Relaxed surfaces of HfN11Y10CaO (P4/mmm)

Miller indices refer to the conventional cell with roughly a = 3.4 Å, c = 29.0 Å. A slab's termination, or an adsorbate's site, needn't be the most stable one. Unless it was free, the lattice is the bulk crystal's, which may come from another functional.

A (001) slab with CaO beyond the crystal's formula (Ca2HfN11O2Y10), relaxed in r2SCAN+rVV10:
26
Lattice="3.4233 0 0 0 3.4233 0 0 0 44.391" pbc="T T F"
Ca 0 0 7.667
O 1.712 1.712 7.728
N 0 0 10.086
Y 1.712 1.712 10.069
Y 0 0 12.511
N 1.712 1.712 12.528
N 0 0 14.996
Y 1.712 1.712 14.95
Y 0 0 17.38
N 1.712 1.712 17.452
Y 1.712 1.712 19.839
N 0 0 20.001
Hf 0 0 22.196
N 1.712 1.712 22.196
N 0 0 24.39
Y 1.712 1.712 24.552
N 1.712 1.712 26.939
Y 0 0 27.011
N 0 0 29.395
Y 1.712 1.712 29.441
Y 0 0 31.88
N 1.712 1.712 31.863
N 0 0 34.305
Y 1.712 1.712 34.322
Ca 0 0 36.724
O 1.712 1.712 36.663

A (001) slab with Ca3HfN9Y10O3 beyond the crystal's formula (Ca6Hf4N42O6Y40), relaxed in r2SCAN+rVV10:
98
Lattice="3.4233 0 0 0 6.8465 0 0 0 73.482" pbc="T T F"
Ca 0 0 7.502
Ca 0 3.423 7.597
O 1.712 1.693 7.776
O 1.712 5.154 7.776
Y 1.712 1.797 10.081
N 0 3.423 10.062
Y 1.712 5.05 10.081
N 1.712 1.705 12.477
N 1.712 5.141 12.477
Y 0 0 12.616
Y 0 3.423 12.569
N 0 0 14.97
Y 1.712 1.719 15
N 0 3.423 14.98
Y 1.712 5.128 15
Y 0 0 17.404
N 1.712 1.711 17.441
Y 0 3.423 17.406
N 1.712 5.136 17.441
Y 1.712 1.712 19.839
Y 1.712 5.135 19.839
N 0 0 19.993
N 0 3.423 19.994
Hf 0 0 22.193
N 1.712 1.712 22.194
Hf 0 3.423 22.193
N 1.712 5.135 22.194
N 0 0 24.384
N 0 3.423 24.384
Y 1.712 1.712 24.553
Y 1.712 5.135 24.553
N 1.712 1.712 26.934
N 1.712 5.135 26.934
Y 0 0 27.012
Y 0 3.423 27.012
N 0 0 29.388
Y 1.712 1.712 29.441
N 0 3.423 29.388
Y 1.712 5.135 29.441
Y 0 0 31.878
N 1.712 1.712 31.863
Y 0 3.423 31.878
N 1.712 5.135 31.863
N 0 0 34.284
Y 1.712 1.712 34.313
N 0 3.423 34.284
Y 1.712 5.135 34.313
Ca 0 0 36.741
O 1.712 1.712 36.741
Ca 0 3.423 36.741
O 1.712 5.135 36.741
N 0 0 39.198
Y 1.712 1.712 39.169
N 0 3.423 39.198
Y 1.712 5.135 39.169
Y 0 0 41.604
N 1.712 1.712 41.619
Y 0 3.423 41.604
N 1.712 5.135 41.619
Y 1.712 1.712 44.041
Y 1.712 5.135 44.041
N 0 0 44.094
N 0 3.423 44.094
Y 0 0 46.47
N 1.712 1.712 46.548
Y 0 3.423 46.47
N 1.712 5.135 46.548
Y 1.712 1.712 48.929
Y 1.712 5.135 48.929
N 0 0 49.098
N 0 3.423 49.098
Hf 0 0 51.289
N 1.712 1.712 51.288
Hf 0 3.423 51.289
N 1.712 5.135 51.288
N 0 0 53.489
N 0 3.423 53.488
Y 1.712 1.712 53.643
Y 1.712 5.135 53.643
N 1.712 1.711 56.041
N 1.712 5.136 56.041
Y 0 0 56.078
Y 0 3.423 56.076
N 0 0 58.512
Y 1.712 1.719 58.482
N 0 3.423 58.502
Y 1.712 5.128 58.482
Y 0 0 60.866
Y 0 3.423 60.913
N 1.712 1.705 61.005
N 1.712 5.141 61.005
Y 1.712 1.797 63.401
N 0 3.423 63.42
Y 1.712 5.05 63.401
O 1.712 1.693 65.706
O 1.712 5.154 65.706
Ca 0 3.423 65.885
Ca 0 0 65.98
